Relaxed structures: WSSe on MoSSe

In the stack, the two sheets are strained by up to about 3% to share a cell.

The stack (Mo7S14Se14W7), relaxed in r2SCAN+rVV10:
42
Lattice="8.5691 0 0 -4.2845 7.4211 0 0 0 24.0234" pbc="T T F"
S 3.672 0.707 7
S 0.612 1.766 6.999
S 6.121 2.827 6.999
S 3.061 3.887 6.999
S 0 4.947 7.001
S -3.061 6.008 6.999
S 2.449 7.068 6.999
Mo 0 0 8.523
Mo 5.508 1.06 8.522
Mo 2.449 2.121 8.522
Mo -0.612 3.179 8.521
Mo 4.897 4.241 8.522
Mo 1.836 5.301 8.522
Mo -1.225 6.361 8.522
Se 3.672 0.707 10.219
Se 0.615 1.767 10.215
Se 6.121 2.824 10.218
Se 3.061 3.89 10.216
Se -0.002 4.946 10.211
Se -3.061 6.006 10.218
Se 2.446 7.069 10.218
Se 5.208 0.877 13.79
Se -0.305 1.938 13.793
Se 2.758 2.994 13.793
Se 5.818 4.058 13.792
Se 0.312 5.119 13.797
Se 3.371 6.176 13.792
Se -2.137 7.239 13.791
W 0.31 0.17 15.493
W 3.371 1.23 15.493
W 6.43 2.291 15.494
W 0.922 3.35 15.494
W 3.982 4.41 15.494
W -1.527 5.471 15.494
W 1.535 6.532 15.494
S 5.207 0.877 17.024
S -0.302 1.937 17.024
S 2.758 2.997 17.024
S 5.819 4.057 17.024
S 0.31 5.117 17.024
S 3.37 6.178 17.023
S -2.138 7.238 17.024
